Relaxed surfaces of CuTe3 (Im-3m)

Miller indices refer to the conventional cell with roughly a = 5.9 Å. A slab's termination, or an adsorbate's site, needn't be the most stable one. Unless it was free, the lattice is the bulk crystal's, which may come from another functional.

A (110) slab (8 Cu and 24 Te atoms), relaxed in r2SCAN+rVV10 with the first 20 atoms held:
32
Lattice="5.9509 0 0 0 8.4158 0 0 0 31.0916" pbc="T T F"
Te 0 0 11.338
Cu 2.975 0 11.338
Cu 0 4.208 11.338
Te 2.975 4.208 11.338
Te 0 2.104 13.442
Te 2.975 2.104 13.442
Te 0 6.312 13.442
Te 2.975 6.312 13.442
Cu 0 0 15.546
Te 2.975 0 15.546
Te 0 4.208 15.546
Cu 2.975 4.208 15.546
Te 0 2.104 17.65
Te 2.975 2.104 17.65
Te 0 6.312 17.65
Te 2.975 6.312 17.65
Te 0 0 19.754
Cu 2.975 0 19.754
Cu 0 4.208 19.754
Te 2.975 4.208 19.754
Te 2.975 0 7.307
Cu 0 0 8.482
Te 0 2.432 9.142
Te 0 5.984 9.142
Te 2.975 1.947 9.374
Te 2.975 6.469 9.374
Te 0 2.261 21.717
Te 0 6.155 21.717
Te 2.975 1.776 21.95
Te 2.975 6.64 21.95
Cu 2.975 4.208 22.61
Te 0 4.208 23.785

A (110) slab (4 Cu and 12 Te atoms), relaxed in r2SCAN+rVV10 with the first 8 atoms held:
16
Lattice="5.1536 0 0 -1.7179 4.8589 0 0 0 28.9877" pbc="T T F"
Te 0 0 11.338
Cu 1.718 2.429 11.338
Te 3.436 1.215 13.442
Te 0 3.644 13.442
Cu 0 0 15.546
Te 1.718 2.429 15.546
Te 3.436 1.215 17.65
Te 0 3.644 17.65
Te 1.718 2.429 7.092
Cu 0 0 7.908
Te 3.345 1.279 9.205
Te 0.09 3.58 9.205
Cu 1.718 2.429 19.711
Te 0 0 19.783
Te 3.224 1.364 21.631
Te 0.211 3.495 21.631

A (111) slab (7 Cu and 21 Te atoms), relaxed in r2SCAN+rVV10 with the first 16 atoms held:
28
Lattice="8.4158 0 0 4.2079 7.2883 0 0 0 26.2851" pbc="T T F"
Te 2.104 1.215 10.566
Te 6.312 1.215 10.566
Te 4.208 4.859 10.566
Cu 8.416 4.859 10.566
Cu 0 0 12.284
Te 4.208 0 12.284
Te 2.104 3.644 12.284
Te 6.312 3.644 12.284
Cu 4.208 2.429 14.001
Te 8.416 2.429 14.001
Te 6.312 6.074 14.001
Te 10.52 6.074 14.001
Te 2.104 1.215 15.719
Te 6.312 1.215 15.719
Te 4.208 4.859 15.719
Cu 8.416 4.859 15.719
Te 4.127 0.481 7.289
Te 5.855 3.474 7.289
Te 8.285 2.797 8.47
Te 10.136 6.003 8.47
Cu 8.027 0.224 8.572
Te 6.108 6.191 8.644
Cu 4.308 2.372 9.122
Cu 4.293 7.239 16.905
Te 10.253 3.798 17.262
Te 6.333 3.822 17.408
Te 8.273 7.181 17.408
Te 5.854 6.338 18.792

A (210) slab (8 Cu and 24 Te atoms), relaxed in r2SCAN+rVV10 with the first 16 atoms held:
32
Lattice="5.9509 0 0 0 13.3066 0 0 0 23.5746" pbc="T T F"
Cu 0 5.323 9.791
Te 2.975 5.323 9.791
Te 0 11.976 9.791
Te 2.975 11.976 9.791
Te 0 1.331 11.122
Cu 2.975 1.331 11.122
Te 0 7.984 11.122
Te 2.975 7.984 11.122
Te 0 3.992 12.453
Te 2.975 3.992 12.453
Cu 0 10.645 12.453
Te 2.975 10.645 12.453
Te 0 0 13.783
Te 2.975 0 13.783
Te 0 6.653 13.783
Cu 2.975 6.653 13.783
Te 2.975 7.459 7.134
Te 2.975 0.103 7.154
Te 0 6.628 7.476
Cu 0 0.543 8.065
Te 0 3.074 8.055
Te 0 9.424 8.284
Te 2.975 2.494 8.631
Cu 2.975 9.439 8.747
Cu 0 2.537 14.827
Te 0 9.481 14.943
Te 2.975 2.552 15.291
Te 2.975 8.902 15.52
Cu 2.975 11.433 15.509
Te 2.975 5.348 16.099
Te 0 4.517 16.441
Te 0 11.873 16.42
